Relaxed crystal structures

SrLa3Cr4O12 (Cm), relaxed in r2SCAN:
{"group": "Cm", "cell": {"a": 7.776, "b": 7.648, "c": 7.764, "beta": 90.49}, "sites": [["Sr", "2a", 0, 0, 0], ["La", "2a", 0.0001, 0, 0.5049], ["La", "2a", 0.4977, 0, 0.0048], ["La", "2a", 0.5055, 0, 0.5015], ["Cr", "4b", 0.2515, 0.2501, 0.2507], ["Cr", "4b", 0.2513, 0.2501, 0.7534], ["O", "2a", 0.2282, 0, 0.2901], ["O", "2a", 0.2831, 0, 0.7193], ["O", "2a", 0.7152, 0, 0.7805], ["O", "2a", 0.7717, 0, 0.2244], ["O", "4b", 0.0011, 0.279, 0.2551], ["O", "4b", 0.0015, 0.2208, 0.7446], ["O", "4b", 0.2516, 0.2841, 0.5022], ["O", "4b", 0.2556, 0.2178, 0.0017]]}

ZnAlCrO4 (P4122), relaxed in r2SCAN:
{"group": "P4_122", "cell": {"a": 5.809, "c": 8.165}, "sites": [["Cr", "4a", 0, 0.2521, 0], ["Al", "4b", 0.5, 0.2547, 0], ["Zn", "4c", 0.2516, 0.2516, 0.375], ["O", "8d", 0.9699, 0.26, 0.2429], ["O", "8d", 0.5232, 0.2585, 0.2333]]}

FeAlCrO4 (P4122), relaxed in r2SCAN:
{"group": "P4_122", "cell": {"a": 5.866, "c": 8.144}, "sites": [["Cr", "4a", 0, 0.2567, 0], ["Al", "4b", 0.5, 0.2566, 0], ["Fe", "4c", 0.2489, 0.2489, 0.375], ["O", "8d", 0.964, 0.259, 0.2434], ["O", "8d", 0.5234, 0.2591, 0.2335]]}

FeAlCrO4 (P4122), relaxed in r2SCAN+U:
{"group": "P4_122", "cell": {"a": 5.885, "c": 8.177}, "sites": [["Cr", "4a", 0, 0.2586, 0], ["Al", "4b", 0.5, 0.2574, 0], ["Fe", "4c", 0.2474, 0.2474, 0.375], ["O", "8d", 0.9614, 0.2589, 0.2424], ["O", "8d", 0.5235, 0.2604, 0.2333]]}

FeCr2O4 (I41/amd), relaxed in r2SCAN:
{"group": "I4_1/amd", "origin": 2, "cell": {"a": 5.866, "c": 8.463}, "sites": [["Fe", "4a", 0, 0.75, 0.125], ["Cr", "8d", 0, 0, 0.5], ["O", "16h", 0, 0.4792, 0.2645]]}

FeGaCrO4 (P4122), relaxed in r2SCAN:
{"group": "P4_122", "cell": {"a": 5.954, "c": 8.272}, "sites": [["Cr", "4a", 0, 0.25, 0], ["Ga", "4b", 0.5, 0.2508, 0], ["Fe", "4c", 0.2496, 0.2496, 0.375], ["O", "8d", 0.9726, 0.2501, 0.2403], ["O", "8d", 0.5257, 0.2502, 0.239]]}

FeAlCrO4 (Imma), relaxed in r2SCAN:
{"group": "Imma", "cell": {"a": 5.753, "b": 5.946, "c": 8.177}, "sites": [["Fe", "4e", 0, 0.25, 0.6397], ["Al", "4c", 0.25, 0.25, 0.25], ["Cr", "4a", 0, 0, 0], ["O", "8h", 0, 0.0361, 0.2427], ["O", "8i", 0.2293, 0.25, 0.0187]]}
